Relaxed point defects in TaW2C3 (P63/mmc)

Each is one defect in a periodic cell, named by the atoms that it adds and removes. Nearby atoms may have rearranged, and its site needn't be the most stable one. Unless it was free, the lattice is the bulk crystal's, which may come from another functional.

O in place of one C atom (C53OTa18W36), relaxed in r2SCAN:
108
Lattice="-9.0589 0 0 4.5295 -7.8453 0 0 0 16.1002" pbc="T T T"
Ta -1.533 -7.832 0.013
Ta 1.533 -7.832 0.013
Ta 0 -5.23 0.022
Ta -4.529 -2.642 0.013
Ta -1.509 -2.615 0.022
Ta 1.509 -2.615 0.022
O -4.529 -6.102 1.152
C -4.529 -0.872 1.335
C -1.538 -6.107 1.361
C 1.538 -6.107 1.361
C -6.021 -3.509 1.361
C -3.038 -3.509 1.361
C 0 -3.487 1.363
C -7.559 -0.845 1.361
C -1.5 -0.845 1.361
W 0 -6.977 2.637
W -1.532 -4.371 2.642
W 1.532 -4.371 2.642
W -6.037 -1.742 2.637
W -3.022 -1.742 2.637
W 0 -1.718 2.642
W -2.982 -6.995 2.693
W 2.982 -6.995 2.693
W -4.529 -4.315 2.693
C -4.529 -6.102 3.976
C -1.506 -6.124 4.04
C 1.506 -6.124 4.04
C -6.022 -3.472 4.04
C -3.037 -3.472 4.04
C 0 -3.487 4.033
C -7.528 -0.864 4.04
C -4.529 -0.872 4.037
C -1.531 -0.864 4.04
W -3.023 -6.971 5.447
W 0 -6.98 5.432
W 3.023 -6.971 5.447
W -4.529 -4.363 5.447
W -1.514 -4.361 5.434
W 1.514 -4.361 5.434
W -6.034 -1.74 5.432
W -3.025 -1.74 5.432
W 0 -1.739 5.434
C -4.529 -6.102 6.725
C -1.511 -6.098 6.724
C 1.511 -6.098 6.724
C -6.042 -3.49 6.724
C -3.017 -3.49 6.724
C 0 -3.487 6.715
C -7.553 -0.872 6.724
C -4.529 -0.872 6.725
C -1.506 -0.872 6.724
Ta -4.529 -7.843 8.064
Ta -1.513 -7.843 8.05
Ta 1.513 -7.843 8.05
Ta -6.037 -5.231 8.064
Ta -3.021 -5.231 8.064
Ta 0 -5.232 8.051
Ta -7.548 -2.614 8.051
Ta -4.529 -2.619 8.05
Ta -1.511 -2.614 8.051
C -3.021 -6.973 9.394
C 0 -6.975 9.382
C 3.021 -6.973 9.394
C -4.529 -4.36 9.394
C -1.511 -4.359 9.378
C 1.511 -4.359 9.378
C -6.038 -1.743 9.382
C -3.021 -1.743 9.382
C 0 -1.742 9.378
W -4.529 -6.102 10.686
W -1.511 -6.103 10.67
W 1.511 -6.103 10.67
W -6.038 -3.487 10.67
W -3.021 -3.487 10.67
W 0 -3.487 10.66
W -7.548 -0.87 10.67
W -4.529 -0.872 10.674
W -1.511 -0.87 10.67
C -3.02 -6.973 12.078
C 0 -6.98 12.066
C 3.02 -6.973 12.078
C -4.529 -4.359 12.078
C -1.509 -4.358 12.054
C 1.509 -4.358 12.054
C -6.033 -1.74 12.066
C -3.025 -1.74 12.066
C 0 -1.744 12.054
W -1.502 -6.104 13.449
W 1.502 -6.104 13.449
W -6.041 -3.479 13.449
W -3.018 -3.479 13.449
W 0 -3.487 13.441
W -7.543 -0.877 13.449
W -1.516 -0.877 13.449
W -4.529 -6.102 13.491
W -4.529 -0.872 13.47
C -1.486 -4.345 14.703
C 1.486 -4.345 14.703
C 0 -1.771 14.703
C -3.02 -6.973 14.773
C 0 -6.975 14.767
C 3.02 -6.973 14.773
C -4.529 -4.359 14.773
C -6.038 -1.742 14.767
C -3.021 -1.742 14.767
Ta -2.891 -5.156 16.021
Ta 2.891 -5.156 16.021
Ta 0 -0.148 16.021
